Relaxed surfaces of LaLuSi2Se6 (R3)

Miller indices refer to the conventional cell with roughly a = 6.8 Å, c = 21.1 Å. A slab's termination, or an adsorbate's site, needn't be the most stable one. Unless it was free, the lattice is the bulk crystal's, which may come from another functional.

A (0001) slab (2 La, 2 Lu, 12 Se and 4 Si atoms), relaxed in r2SCAN with the first 8 atoms held:
20
Lattice="6.8893 0 0 -3.4447 5.9663 0 0 0 26.2622" pbc="T T F"
Si 0 0 10.732
Se 0.961 1.98 11.383
Se -2.211 4.144 11.383
Se 1.25 5.809 11.383
Se -1.232 2.151 14.88
Se 2.198 3.824 14.88
Se -0.966 5.958 14.88
Si 0 3.978 15.522
Se -0.964 1.978 7.818
Se 2.213 4.142 7.818
Se -1.249 5.812 7.818
Si 0 0 8.465
La 3.445 1.989 9.605
Lu 0 3.978 9.598
La 0 0 16.67
Lu 3.445 1.989 16.659
Si 0 3.978 17.791
Se 1.235 2.158 18.443
Se -2.193 3.818 18.443
Se 0.958 5.957 18.443
